Relaxed structures: Fm-3m NaCl(110) on R-3m Ba3As2O8(0001)

5 cells of NaCl(110) on 4 of Ba3As2O8(0001), with [001] along [1-210]; the film is strained by +3.6% and +1.5% in the plane and −1.5% along its normal. The learned potential PET-MAD placed the film on the substrate, for up to three pairs of terminations. DFT then relaxed up to 6 Å on each side of the interface, with the rest of the substrate held and the rest of the film rigid, and the same atoms of each slab alone.

The interface (24 As, 36 Ba, 50 Cl, 50 Na and 96 O atoms), relaxed in r2SCAN+rVV10:
256
Lattice="5.7519 0 0 0 19.9251 0 0 0 53.76" pbc="T T F"
Ba 2.88 4.979 7.392
Ba 0.004 9.96 7.392
Ba 2.88 14.941 7.392
Ba 0.004 19.923 7.392
O 2.861 0.076 7.82
O 4.256 2.444 7.827
O 1.511 2.469 7.83
O 5.737 5.057 7.82
O 1.38 7.425 7.827
O 4.387 7.45 7.83
O 2.861 10.039 7.82
O 1.511 12.431 7.83
O 4.256 12.406 7.827
O 5.737 15.02 7.82
O 1.38 17.388 7.827
O 4.387 17.413 7.83
As 2.876 1.66 8.421
As 0.001 6.641 8.421
As 2.876 11.622 8.421
As 0.001 16.603 8.421
O 2.876 4.978 9.849
O 0 9.959 9.849
O 2.876 14.941 9.849
O 0 19.922 9.849
Ba 0.002 3.325 9.907
Ba 2.877 8.307 9.907
Ba 0.002 13.288 9.907
Ba 2.877 18.269 9.907
O 2.876 1.651 10.116
O 0 6.632 10.116
O 2.876 11.613 10.116
O 0 16.595 10.116
As 0 0 11.542
As 2.876 4.981 11.542
As 0 9.963 11.542
As 2.876 14.944 11.542
O 0 1.603 12.098
O 1.488 4.18 12.098
O 4.264 4.18 12.098
O 2.876 6.584 12.098
O 1.388 9.161 12.098
O 4.364 9.161 12.098
O 0 11.566 12.098
O 1.488 14.142 12.098
O 4.264 14.142 12.098
O 2.876 16.547 12.098
O 1.388 19.124 12.098
O 4.364 19.124 12.098
Ba 2.876 1.66 12.666
Ba 0 6.642 12.666
Ba 2.876 11.623 12.666
Ba 0 16.604 12.666
Ba 0 3.321 14.313
Ba 2.876 8.302 14.313
Ba 0 13.283 14.313
Ba 2.876 18.265 14.313
O 1.388 0.801 14.881
O 4.364 0.801 14.881
O 2.876 3.378 14.881
O 1.488 5.783 14.881
O 4.264 5.783 14.881
O 0 8.36 14.881
O 1.388 10.764 14.881
O 4.364 10.764 14.881
O 2.876 13.341 14.881
O 1.488 15.745 14.881
O 4.264 15.745 14.881
O 0 18.322 14.881
As 0 0 15.461
As 2.876 4.981 15.461
As 0 9.963 15.461
As 2.876 14.944 15.461
O 0 3.321 16.892
O 2.876 8.302 16.892
O 0 13.283 16.892
O 2.876 18.265 16.892
Ba 2.876 1.66 17.023
Ba 0 6.642 17.023
Ba 2.876 11.623 17.023
Ba 0 16.604 17.023
O 0 0 17.155
O 2.876 4.981 17.155
O 0 9.963 17.155
O 2.876 14.944 17.155
As 0 3.321 18.586
As 2.876 8.302 18.586
As 0 13.283 18.586
As 2.876 18.265 18.586
O 1.388 2.519 19.166
O 4.364 2.519 19.166
O 0 4.924 19.166
O 1.488 7.501 19.166
O 4.264 7.501 19.166
O 2.876 9.905 19.166
O 1.388 12.482 19.166
O 4.364 12.482 19.166
O 0 14.886 19.166
O 1.488 17.463 19.166
O 4.264 17.463 19.166
O 2.876 19.868 19.166
Ba 0 0 19.734
Ba 2.876 4.981 19.734
Ba 0 9.963 19.734
Ba 2.876 14.944 19.734
Ba 2.876 1.66 21.381
Ba 0 6.642 21.381
Ba 2.876 11.623 21.381
Ba 0 16.604 21.381
O 1.468 4.108 21.914
O 4.456 4.1 21.898
O 1.41 9.099 21.887
O 4.184 9.101 21.904
O 4.427 14.094 21.935
O 1.433 19.046 21.931
O 4.214 19.048 21.898
O 0.116 1.71 22.03
O 2.794 6.71 21.958
O 0.054 11.693 22.006
O 1.438 14.089 21.957
O 2.828 16.659 21.985
As 0.084 3.333 22.52
As 2.796 8.322 22.482
As 0.05 13.3 22.539
As 2.83 18.273 22.495
O 3.43 1.761 23.922
O 5.268 6.793 23.986
O 3.174 11.613 23.968
Ba 3.057 4.949 24.07
Ba 5.593 9.866 24.109
Ba 3.005 14.894 24.116
O 5.464 16.696 24.081
Ba 5.596 19.825 24.117
O 0.132 3.503 24.195
O 2.712 8.418 24.159
O 0.065 13.4 24.221
O 2.826 18.377 24.177
As 3.06 1.754 25.567
As 5.628 6.662 25.635
As 2.893 11.57 25.636
As 5.716 16.578 25.749
O 1.566 0.995 25.801
O 1.367 5.914 25.855
O 1.435 10.825 26.021
O 1.512 15.996 26.096
O 3.001 3.31 26.201
O 2.881 13.169 26.208
O 5.646 8.207 26.337
O 4.259 0.903 26.432
O 4.172 10.745 26.402
O 4.439 5.771 26.456
O 4.576 15.572 26.495
O 5.553 18.11 26.485
Ba 0.376 3.407 26.712
Ba 2.658 8.161 26.657
Ba 2.614 18.592 26.666
Ba 5.738 13.022 26.758
Na 2.793 14.974 27.668
Na 5 9.772 28.675
Na 4.431 1.16 28.828
Na 4.351 5.563 28.838
Cl 1.623 1.234 28.968
Cl 1.586 5.441 28.984
Na 5.201 17.141 28.961
Cl 1.908 9.488 29.204
Cl 1.575 13.414 29.29
Cl 2.161 17.186 29.267
Cl 4.601 3.35 30.531
Cl 4.606 7.428 30.738
Na 1.738 3.38 30.789
Cl 4.714 19.279 30.792
Na 1.712 7.419 30.919
Cl 4.719 11.344 30.872
Cl 4.736 15.404 30.945
Na 1.879 11.418 31.017
Na 1.822 19.319 30.982
Na 1.861 15.279 31.144
Cl 1.81 1.437 32.807
Na 4.687 1.412 32.777
Cl 1.78 5.348 32.794
Na 4.654 5.428 32.752
Na 4.66 9.403 32.776
Na 4.736 13.33 32.759
Cl 1.787 9.345 32.895
Na 4.673 17.323 32.851
Cl 1.8 17.385 32.908
Cl 1.853 13.343 32.967
Na 1.804 3.397 34.783
Cl 4.681 3.397 34.783
Na 1.804 7.382 34.783
Cl 4.681 7.382 34.783
Na 1.804 11.367 34.783
Cl 4.681 11.367 34.783
Na 1.804 15.352 34.783
Cl 4.681 15.352 34.783
Na 1.804 19.337 34.783
Cl 4.681 19.337 34.783
Cl 1.804 1.404 36.716
Na 4.681 1.404 36.716
Cl 1.804 5.389 36.716
Na 4.681 5.389 36.716
Cl 1.804 9.374 36.716
Na 4.681 9.374 36.716
Cl 1.804 13.359 36.716
Na 4.681 13.359 36.716
Cl 1.804 17.344 36.716
Na 4.681 17.344 36.716
Na 1.804 3.397 38.65
Cl 4.681 3.397 38.65
Na 1.804 7.382 38.65
Cl 4.681 7.382 38.65
Na 1.804 11.367 38.65
Cl 4.681 11.367 38.65
Na 1.804 15.352 38.65
Cl 4.681 15.352 38.65
Na 1.804 19.337 38.65
Cl 4.681 19.337 38.65
Cl 1.804 1.404 40.583
Na 4.681 1.404 40.583
Cl 1.804 5.389 40.583
Na 4.681 5.389 40.583
Cl 1.804 9.374 40.583
Na 4.681 9.374 40.583
Cl 1.804 13.359 40.583
Na 4.681 13.359 40.583
Cl 1.804 17.344 40.583
Na 4.681 17.344 40.583
Na 1.8 3.397 42.487
Cl 4.682 3.396 42.53
Na 1.8 7.382 42.487
Cl 4.682 7.381 42.53
Na 1.8 11.367 42.487
Cl 4.682 11.366 42.53
Na 1.8 15.352 42.487
Cl 4.682 15.351 42.53
Na 1.8 19.337 42.487
Cl 4.682 19.336 42.53
Cl 1.805 1.405 44.44
Cl 1.805 5.39 44.44
Cl 1.805 9.375 44.44
Cl 1.805 13.36 44.44
Cl 1.805 17.345 44.44
Na 4.689 1.407 44.526
Na 4.689 5.392 44.526
Na 4.689 9.377 44.526
Na 4.689 13.362 44.526
Na 4.689 17.347 44.526
Na 1.807 3.396 46.208
Na 1.807 7.381 46.208
Na 1.807 11.366 46.208
Na 1.807 15.351 46.208
Na 1.807 19.336 46.208
Cl 4.684 3.397 46.393
Cl 4.684 7.382 46.393
Cl 4.684 11.367 46.393
Cl 4.684 15.352 46.393
Cl 4.684 19.337 46.393

The strained slab of Fm-3m NaCl(110) alone (50 Cl and 50 Na atoms), relaxed in r2SCAN+rVV10:
100
Lattice="5.7519 0 0 0 19.9251 0 0 0 30.72" pbc="T T F"
Cl 1.808 1.412 6.65
Cl 1.81 5.393 6.648
Cl 1.807 9.377 6.645
Cl 1.801 13.358 6.644
Cl 1.83 17.356 6.653
Na 4.67 1.412 6.835
Na 4.68 5.394 6.832
Na 4.686 9.376 6.832
Na 4.665 13.357 6.823
Na 4.735 17.355 6.834
Na 1.809 3.406 8.515
Na 1.812 7.389 8.51
Na 1.806 11.372 8.512
Na 1.821 15.359 8.502
Na 1.819 19.35 8.516
Cl 4.684 3.405 8.608
Cl 4.682 7.388 8.606
Cl 4.679 11.371 8.605
Cl 4.689 15.353 8.599
Cl 4.693 19.346 8.608
Cl 1.813 1.413 10.522
Cl 1.808 5.398 10.523
Cl 1.807 9.383 10.522
Cl 1.811 13.367 10.521
Cl 1.811 17.353 10.525
Na 4.69 1.413 10.567
Na 4.686 5.396 10.566
Na 4.684 9.382 10.566
Na 4.689 13.368 10.56
Na 4.688 17.349 10.563
Na 1.811 3.405 12.466
Cl 4.687 3.405 12.466
Na 1.811 7.389 12.466
Cl 4.687 7.389 12.466
Na 1.811 11.374 12.466
Cl 4.687 11.374 12.466
Na 1.811 15.359 12.466
Cl 4.687 15.359 12.466
Na 1.811 19.345 12.466
Cl 4.687 19.345 12.466
Cl 1.811 1.412 14.399
Na 4.687 1.412 14.399
Cl 1.811 5.397 14.399
Na 4.687 5.397 14.399
Cl 1.811 9.382 14.399
Na 4.687 9.382 14.399
Cl 1.811 13.367 14.399
Na 4.687 13.367 14.399
Cl 1.811 17.352 14.399
Na 4.687 17.352 14.399
Na 1.811 3.405 16.333
Cl 4.687 3.405 16.333
Na 1.811 7.389 16.333
Cl 4.687 7.389 16.333
Na 1.811 11.374 16.333
Cl 4.687 11.374 16.333
Na 1.811 15.359 16.333
Cl 4.687 15.359 16.333
Na 1.811 19.345 16.333
Cl 4.687 19.345 16.333
Cl 1.811 1.412 18.267
Na 4.687 1.412 18.267
Cl 1.811 5.397 18.267
Na 4.687 5.397 18.267
Cl 1.811 9.382 18.267
Na 4.687 9.382 18.267
Cl 1.811 13.367 18.267
Na 4.687 13.367 18.267
Cl 1.811 17.352 18.267
Na 4.687 17.352 18.267
Na 1.806 3.405 20.17
Cl 4.688 3.404 20.213
Na 1.806 7.39 20.17
Cl 4.688 7.389 20.213
Na 1.806 11.375 20.17
Cl 4.688 11.374 20.213
Na 1.806 15.36 20.17
Cl 4.688 15.359 20.213
Na 1.806 19.345 20.17
Cl 4.688 19.344 20.213
Cl 1.811 1.413 22.123
Cl 1.811 5.398 22.123
Cl 1.811 9.383 22.123
Cl 1.811 13.368 22.123
Cl 1.811 17.353 22.123
Na 4.695 1.414 22.209
Na 4.695 5.399 22.209
Na 4.695 9.385 22.209
Na 4.695 13.37 22.209
Na 4.695 17.355 22.209
Na 1.813 3.404 23.891
Na 1.813 7.388 23.891
Na 1.813 11.373 23.891
Na 1.813 15.358 23.891
Na 1.813 19.343 23.891
Cl 4.691 3.405 24.076
Cl 4.691 7.39 24.076
Cl 4.691 11.375 24.076
Cl 4.691 15.36 24.076
Cl 4.691 19.345 24.076
